Relaxed structures: Pm-3m TaIr3(110) on Im-3m W(110)

2 cells of TaIr3(110) on 6 of W(110), with [1-10] along [1-1-1]; the film is strained by −0.4% and −0.4% in the plane and +0.4% along its normal. The learned potential PET-MAD placed the film on the substrate, for up to three pairs of terminations. DFT then relaxed up to 6 Å on each side of the interface, with the rest of the substrate held and the rest of the film rigid, and the same atoms of each slab alone.

The interface (30 Ir, 10 Ta and 36 W atoms), relaxed in r2SCAN+rVV10:
76
Lattice="-5.4713 0 0 0 -7.7376 0 0 0 40.32" pbc="T T F"
W -4.559 -6.445 7.455
W -1.823 -6.445 7.455
W -5.47 -3.866 7.455
W -2.735 -3.866 7.455
W -3.647 -1.287 7.455
W -0.911 -1.287 7.455
W -5.47 -7.736 9.606
W -2.734 -7.736 9.606
W -3.646 -5.157 9.606
W -0.911 -5.157 9.606
W -4.558 -2.578 9.606
W -1.823 -2.578 9.606
W -4.559 -6.448 11.834
W -1.824 -6.448 11.834
W -2.736 -3.869 11.834
W 0 -3.869 11.834
W -3.647 -1.29 11.834
W -0.912 -1.29 11.834
W -0.001 -7.735 14.075
W -3.647 -5.165 14.066
W -0.912 -5.165 14.065
W -4.56 -2.572 14.066
W -1.824 -2.572 14.064
W -2.735 0 14.076
W -4.585 -6.452 16.322
W -1.85 -6.448 16.325
W -5.465 -3.87 16.269
W -2.744 -3.867 16.27
W -3.623 -1.284 16.316
W -0.888 -1.286 16.319
W -1.719 -2.584 18.449
W -3.75 -5.134 18.52
W -1.016 -5.145 18.462
W -4.457 -2.599 18.511
W -5.458 -0.003 18.599
W -2.758 -0.001 18.614
Ir -5.359 -5.891 20.624
Ir -2.555 -5.855 20.618
Ir -2.85 -1.909 20.626
Ir -0.181 -1.941 20.621
Ta -4.104 -3.9 21.806
Ta -4.103 -0.032 21.919
Ir -1.366 -3.897 21.984
Ir -1.368 -0.031 22.011
Ir -2.748 -5.822 23.347
Ir -5.459 -1.974 23.349
Ir -5.47 -5.817 23.351
Ir -2.736 -1.979 23.354
Ir -4.104 -3.898 24.707
Ta -1.368 -3.898 24.671
Ir -4.103 -0.029 24.707
Ta -1.368 -0.029 24.667
Ir -2.736 -5.833 26.086
Ir 0 -5.832 26.084
Ir -2.736 -1.964 26.086
Ir 0 -1.964 26.084
Ta -4.104 -3.898 27.465
Ir -1.368 -3.896 27.465
Ta -4.104 -0.029 27.465
Ir -1.368 -0.028 27.465
Ir -5.47 -5.833 28.845
Ir -2.737 -5.833 28.845
Ir -5.47 -1.964 28.845
Ir -2.737 -1.965 28.845
Ir -4.103 -3.897 30.236
Ta -1.368 -3.899 30.235
Ir -4.103 -0.028 30.236
Ta -1.368 -0.03 30.235
Ir -5.454 -5.834 31.666
Ir -2.751 -5.833 31.671
Ir -5.454 -1.965 31.666
Ir -2.751 -1.964 31.671
Ta -4.104 -3.899 32.836
Ta -4.104 -0.031 32.836
Ir -1.364 -3.899 32.859
Ir -1.364 -0.03 32.859

The strained slab of Pm-3m TaIr3(110) alone (30 Ir and 10 Ta atoms), relaxed in r2SCAN+rVV10:
40
Lattice="-5.4713 0 0 0 -7.7376 0 0 0 25.6" pbc="T T F"
Ir -5.447 -5.829 6.725
Ir -2.767 -5.829 6.725
Ir -5.447 -1.96 6.724
Ir -2.766 -1.961 6.725
Ta -4.107 -3.895 7.932
Ta -4.107 -0.026 7.932
Ir -1.371 -3.895 8.003
Ir -1.371 -0.026 8.003
Ir -2.734 -5.83 9.386
Ir -0.008 -5.829 9.385
Ir -2.734 -1.961 9.386
Ir -0.008 -1.96 9.385
Ir -4.107 -3.895 10.744
Ta -1.372 -3.895 10.723
Ir -4.107 -0.026 10.744
Ta -1.372 -0.026 10.723
Ir -2.74 -5.83 12.108
Ir -0.004 -5.829 12.105
Ir -2.74 -1.961 12.108
Ir -0.004 -1.96 12.105
Ta -4.108 -3.895 13.486
Ir -1.372 -3.893 13.486
Ta -4.108 -0.026 13.486
Ir -1.372 -0.024 13.486
Ir -2.741 -5.83 14.866
Ir -0.003 -5.83 14.866
Ir -2.741 -1.962 14.866
Ir -0.003 -1.961 14.866
Ir -4.106 -3.894 16.257
Ta -1.372 -3.896 16.256
Ir -4.106 -0.025 16.257
Ta -1.372 -0.027 16.256
Ir -5.458 -5.831 17.687
Ir -2.755 -5.83 17.692
Ir -5.458 -1.962 17.687
Ir -2.755 -1.961 17.692
Ta -4.107 -3.896 18.857
Ir -1.368 -3.896 18.881
Ta -4.107 -0.027 18.857
Ir -1.368 -0.027 18.881

The interface (30 Ir, 10 Ta and 36 W atoms), relaxed in r2SCAN+rVV10:
76
Lattice="-5.4713 0 0 0 -7.7376 0 0 0 40.32" pbc="T T F"
W -4.559 -6.445 7.387
W -1.823 -6.445 7.387
W -5.47 -3.866 7.387
W -2.735 -3.866 7.387
W -3.647 -1.287 7.387
W -0.911 -1.287 7.387
W -5.47 -7.736 9.538
W -2.734 -7.736 9.538
W -3.646 -5.157 9.538
W -0.911 -5.157 9.538
W -4.558 -2.578 9.538
W -1.823 -2.578 9.538
W -4.559 -6.448 11.766
W -1.824 -6.448 11.766
W -2.736 -3.869 11.766
W 0 -3.869 11.766
W -3.647 -1.29 11.766
W -0.912 -1.29 11.766
W -3.642 -5.167 13.996
W -0.912 -5.171 13.985
W -4.566 -2.569 14.004
W -1.826 -2.566 13.998
W -2.737 -0.01 14.009
W -0.003 -0.009 14.009
W -4.553 -6.477 16.221
W -1.805 -6.486 16.246
W -2.726 -3.864 16.167
W 0 -3.852 16.173
W -3.668 -1.275 16.292
W -0.94 -1.272 16.309
W -3.577 -5.127 18.283
W -0.815 -5.139 18.344
W -4.675 -2.647 18.43
W -1.967 -2.655 18.469
W -5.451 -7.696 18.636
W -2.742 -7.691 18.636
Ir -1.541 -5.493 20.63
Ir -1.261 -1.553 20.58
Ta -4.266 -5.479 20.75
Ta -3.993 -1.578 20.77
Ir -2.734 -7.417 21.979
Ir -0.022 -7.378 21.986
Ir -2.728 -3.549 21.993
Ir -0.031 -3.53 21.988
Ir -4.109 -5.47 23.418
Ta -1.357 -5.467 23.443
Ir -4.135 -1.596 23.42
Ta -1.406 -1.602 23.386
Ir -2.755 -7.404 24.771
Ir -0.016 -7.404 24.774
Ir -2.754 -3.531 24.771
Ir -0.018 -3.528 24.769
Ta -4.121 -5.468 26.155
Ir -1.385 -5.466 26.154
Ta -4.121 -1.599 26.155
Ir -1.385 -1.597 26.154
Ir -2.752 -7.402 27.533
Ir -0.017 -7.403 27.535
Ir -2.752 -3.533 27.533
Ir -0.017 -3.534 27.535
Ir -4.119 -5.467 28.91
Ta -1.385 -5.467 28.926
Ir -4.119 -1.598 28.91
Ta -1.385 -1.598 28.926
Ir -2.751 -7.402 30.273
Ir -0.013 -7.404 30.272
Ir -2.751 -3.533 30.273
Ir -0.013 -3.536 30.272
Ir -1.381 -5.467 31.631
Ir -1.381 -1.598 31.631
Ta -4.118 -5.466 31.74
Ta -4.118 -1.598 31.74
Ir -5.465 -7.401 32.92
Ir -2.765 -7.404 32.92
Ir -5.465 -3.533 32.92
Ir -2.765 -3.535 32.92

The strained slab of Pm-3m TaIr3(110) alone (30 Ir and 10 Ta atoms), relaxed in r2SCAN+rVV10:
40
Lattice="-5.4713 0 0 0 -7.7376 0 0 0 25.6" pbc="T T F"
Ir -1.394 -5.477 6.722
Ir -1.394 -1.608 6.722
Ta -4.13 -5.477 6.775
Ta -4.13 -1.608 6.775
Ir -2.769 -7.411 7.877
Ir -0.019 -7.411 7.877
Ir -2.769 -3.542 7.877
Ir -0.019 -3.542 7.877
Ir -4.13 -5.477 9.338
Ir -4.13 -1.608 9.338
Ta -1.394 -5.477 9.376
Ta -1.394 -1.608 9.376
Ir -2.764 -7.411 10.727
Ir -0.024 -7.411 10.727
Ir -2.764 -3.542 10.727
Ir -0.024 -3.542 10.727
Ta -4.13 -5.478 12.116
Ir -1.394 -5.476 12.116
Ta -4.13 -1.609 12.116
Ir -1.394 -1.607 12.116
Ir -2.761 -7.412 13.494
Ir -0.026 -7.412 13.497
Ir -2.761 -3.543 13.494
Ir -0.026 -3.544 13.497
Ir -4.129 -5.476 14.872
Ta -1.394 -5.476 14.888
Ir -4.129 -1.608 14.872
Ta -1.394 -1.608 14.888
Ir -2.761 -7.412 16.234
Ir -0.023 -7.414 16.233
Ir -2.761 -3.543 16.234
Ir -0.023 -3.545 16.233
Ir -1.39 -5.477 17.593
Ir -1.39 -1.608 17.593
Ta -4.128 -5.476 17.701
Ta -4.128 -1.607 17.701
Ir -2.774 -7.413 18.882
Ir -0.003 -7.411 18.881
Ir -2.774 -3.545 18.882
Ir -0.003 -3.542 18.881
